Relaxed crystal structures

ScWN3 (R3c), relaxed in HSE06:
{"group": "R3c", "cell": {"a": 5.303, "c": 14.126}, "sites": [["Sc", "6a", 0, 0, 0], ["W", "6a", 0, 0, 0.2211], ["N", "18b", 0.0554, 0.3402, 0.2781]]}

AcWN3 (R3c), relaxed in HSE06:
{"group": "R3c", "cell": {"a": 5.727, "c": 14.17}, "sites": [["Ac", "6a", 0, 0, 0.265], ["W", "6a", 0, 0, 0.0199], ["N", "18b", 0.5129, -0.0006, 0.2478]]}

SmWN3 (Pna21), relaxed in HSE06:
{"group": "Pna2_1", "cell": {"a": 5.612, "b": 5.502, "c": 7.965}, "sites": [["Sm", "4a", 0.0459, 0.9894, 0.268], ["W", "4a", 0.0288, 0.4894, 0.0365], ["N", "4a", 0.4872, 0.0773, 0.2617], ["N", "4a", 0.2828, 0.7112, 0.0532], ["N", "4a", 0.7027, 0.2909, 0.9716]]}

SmMoN3 (R3c), relaxed in HSE06:
{"group": "R3c", "cell": {"a": 5.591, "c": 13.788}, "sites": [["Sm", "6a", 0, 0, 0.273], ["Mo", "6a", 0, 0, 0.0226], ["N", "18b", 0.57, -0.0012, 0.2461]]}

AcWN3 (Pca21), relaxed in HSE06:
{"group": "Pca2_1", "cell": {"a": 5.711, "b": 5.693, "c": 16.504}, "sites": [["Ac", "4a", 0.7361, 0.2499, 0.009], ["Ac", "4a", 0.7659, 0.2506, 0.259], ["W", "4a", 0.269, 0.2487, 0.1362], ["W", "4a", 0.2797, 0.2499, 0.3859], ["N", "4a", 0.246, 0.2622, -0.0031], ["N", "4a", 0.2399, 0.237, 0.2471], ["N", "4a", -0.016, 0.5021, 0.1253], ["N", "4a", -0.0037, 0.505, 0.3688], ["N", "4a", 0.4748, 0.9934, 0.1191], ["N", "4a", 0.4859, 0.9936, 0.3752]]}

AcWN3 (P41), no spin, relaxed in HSE06:
{"group": "P4_1", "cell": {"a": 4.031, "c": 16.51}, "sites": [["Ac", "4a", 0.5139, 0.5176, 0.137], ["W", "4a", 0.0305, 0.0186, 0.0137], ["N", "4a", 1.0053, 0.9893, 0.1247], ["N", "4a", 0.4928, 0.9747, -0.0005], ["N", "4a", 0.9926, 0.4809, -0.0002]]}

AcWN3 (P41), relaxed in HSE06:
{"group": "P4_1", "cell": {"a": 4.03, "c": 16.521}, "sites": [["Ac", "4a", 0.514, 0.5175, 0.137], ["W", "4a", 0.0304, 0.0184, 0.0137], ["N", "4a", 0.0054, 0.9895, 0.1245], ["N", "4a", 0.4929, 0.9745, 0.9994], ["N", "4a", 0.9926, 0.4809, 0.9996]]}

AcWN3 (R3m), relaxed in r2SCAN:
{"group": "R3m", "cell": {"a": 5.753, "c": 7.116}, "sites": [["Ac", "3a", 0, 0, 0], ["W", "3a", 0, 0, 0.5091], ["N", "9b", 0.5001, 0.4999, 0.965]]}

AcWN3 (Amm2), relaxed in HSE06:
{"group": "Amm2", "cell": {"a": 3.96, "b": 5.772, "c": 5.874}, "sites": [["Ac", "2a", 0, 0, 0], ["W", "2b", 0.5, 0, 0.5083], ["N", "2a", 0, 0, 0.4478], ["N", "4e", 0.5, 0.2532, 0.2068]]}

AcWN3 (P4mm), relaxed in HSE06:
{"group": "P4mm", "cell": {"a": 3.98, "c": 4.225}, "sites": [["Ac", "1a", 0, 0, 0], ["W", "1b", 0.5, 0.5, 0.5009], ["N", "1b", 0.5, 0.5, 0.9282], ["N", "2c", 0.5, 0, 0.4315]]}

NdWN3 (Pca21), relaxed in r2SCAN:
{"group": "Pca2_1", "cell": {"a": 5.645, "b": 5.624, "c": 15.936}, "sites": [["Nd", "4a", 0.7341, 0.2511, 0.008], ["Nd", "4a", 0.7996, 0.2559, 0.2579], ["W", "4a", 0.2851, 0.2405, 0.1379], ["W", "4a", 0.2869, 0.2489, 0.3868], ["N", "4a", 0.2508, 0.3131, 0.002], ["N", "4a", 0.2396, 0.1836, 0.2526], ["N", "4a", 0.0311, 0.5353, 0.1447], ["N", "4a", 0.0315, 0.5353, 0.36], ["N", "4a", 0.4622, 0.9657, 0.1113], ["N", "4a", 0.4632, 0.9658, 0.3931]]}

LaWN3 (Pca21), relaxed in HSE06:
{"group": "Pca2_1", "cell": {"a": 5.639, "b": 5.629, "c": 16.143}, "sites": [["La", "4a", 0.7331, 0.2488, 0.008], ["La", "4a", 0.7824, 0.2535, 0.2583], ["W", "4a", 0.2759, 0.2435, 0.1371], ["W", "4a", 0.2813, 0.2499, 0.3862], ["N", "4a", 0.2489, 0.2998, 0.9992], ["N", "4a", 0.2403, 0.1971, 0.2498], ["N", "4a", 0.0154, 0.5256, 0.138], ["N", "4a", 0.0182, 0.5247, 0.3607], ["N", "4a", 0.461, 0.9721, 0.112], ["N", "4a", 0.4679, 0.973, 0.3872]]}

LaWN3 (C2/c), relaxed in HSE06:
{"group": "C2/c", "cell": {"a": 10.899, "b": 10.122, "c": 6.354, "beta": 108.87}, "sites": [["La", "4e", 0, 0.906, 0.25], ["La", "4e", 0, 0.3081, 0.25], ["W", "8f", 0.2909, 0.0882, 0.253], ["N", "8f", 0.1151, 0.1107, 0.1559], ["N", "8f", 0.3678, 0.2411, 0.352], ["N", "8f", 0.3476, 0.0152, 0.0162]]}

LaWN3 (Pna21), relaxed in HSE06:
{"group": "Pna2_1", "cell": {"a": 5.642, "b": 5.633, "c": 24.197}, "sites": [["La", "4a", 0.4819, 0.4995, 0.0053], ["La", "4a", 0.5313, 0.503, 0.1723], ["La", "4a", 0.5303, 0.4981, 0.3394], ["W", "4a", 0.025, 0.4931, 0.0914], ["W", "4a", 0.0328, 0.5, 0.2572], ["W", "4a", 0.0324, 0.5003, 0.424], ["N", "4a", 0.9978, 0.5473, 0.9995], ["N", "4a", 0.989, 0.4477, 0.1666], ["N", "4a", 0.995, 0.5491, 0.3326], ["N", "4a", 0.765, 0.7769, 0.0918], ["N", "4a", 0.2087, 0.2207, 0.075], ["N", "4a", 0.7647, 0.7719, 0.2404], ["N", "4a", 0.2196, 0.2254, 0.2578], ["N", "4a", 0.2715, 0.2769, 0.408], ["N", "4a", 0.7167, 0.7205, 0.4241]]}
